Relaxed structures: GaAs0.875P0.125/AlP on GaAs(001)

Each layer is strained to the substrate's lattice, and an alloy is one quasirandom cell.

A superlattice of the two layers (Al24As21Ga24P27), relaxed in r2SCAN:
96
Lattice="7.9917 0 0 0 7.9917 0 0 0 32.5926" pbc="T T T"
Ga 4.001 0 0.679
Ga 7.988 0.001 0.678
Ga 4.041 3.995 0.716
Ga 7.946 3.994 0.713
As 1.997 0.002 2.084
As 5.996 0.002 2.09
As 1.996 3.994 2.083
P 5.996 3.994 2.085
Ga 1.994 2 3.492
Ga 5.998 2.044 3.458
Ga 5.995 5.948 3.451
Ga 1.997 5.991 3.484
As 4.004 2.006 4.881
As 7.984 2.005 4.901
As 4.003 5.986 4.877
As 7.985 5.986 4.882
Ga 0.001 4.006 6.312
Ga 3.996 3.996 6.296
Ga 4.003 7.991 6.284
Ga 7.985 7.981 6.303
As 2.007 4.005 7.713
As 5.985 4.005 7.712
As 2.008 7.983 7.712
As 5.985 7.982 7.711
Ga 2.001 2.004 9.112
Ga 5.991 1.997 9.1
Ga 2.045 5.987 9.149
Ga 5.947 5.994 9.14
As 4.003 2.004 10.516
As 7.984 2.005 10.513
P 4.003 5.985 10.513
As 7.985 5.987 10.51
Ga 4.04 4.041 11.901
Ga 7.946 4 11.937
Ga 3.999 7.944 11.864
Ga 7.99 7.989 11.905
As 2.006 4.005 13.287
P 5.984 4.007 13.287
As 2.008 7.982 13.291
As 5.984 7.983 13.291
Ga 5.981 2.046 14.647
Ga 2.009 2.001 14.688
Ga 5.993 5.948 14.668
Ga 1.998 5.99 14.707
As 4.006 2.007 16.098
As 7.98 2.007 16.076
As 4.006 5.985 16.103
As 7.981 5.985 16.101
Al 4.007 0.001 17.499
Al 7.98 0.005 17.491
Al 3.996 3.995 17.517
Al 7.991 3.99 17.509
P 1.996 0.003 18.804
P 5.995 0.002 18.825
P 1.995 3.994 18.826
P 5.996 3.994 18.83
Al 1.997 1.994 20.137
Al 5.994 1.997 20.145
Al 1.996 5.998 20.133
Al 5.995 5.995 20.141
P 0.001 1.996 21.456
P 3.994 1.996 21.455
P 0.001 5.996 21.454
P 3.994 5.996 21.451
Al 0 0 22.772
Al 3.995 -0.001 22.77
Al 0.001 3.996 22.769
Al 3.995 3.997 22.768
P 1.998 0 24.085
P 5.993 0 24.085
P 1.998 3.996 24.085
P 5.993 3.996 24.085
Al 1.998 1.998 25.399
Al 5.993 1.997 25.402
Al 1.998 5.994 25.4
Al 5.994 5.995 25.402
P 0.002 1.996 26.715
P 3.994 1.997 26.716
P 0.002 5.995 26.716
P 3.994 5.995 26.716
Al 0.004 0 28.035
Al 3.992 0 28.035
Al 0.001 3.996 28.028
Al 3.995 3.996 28.029
P 5.994 0 29.342
P 1.998 3.996 29.344
P 5.994 3.996 29.339
P 1.998 0 29.363
Al 1.999 2.009 30.67
Al 5.993 1.999 30.652
Al 1.996 5.983 30.668
Al 5.996 5.993 30.65
P 4.005 2.007 31.967
P 7.983 2.007 31.965
P 4.006 5.984 31.969
P 7.983 5.985 31.968
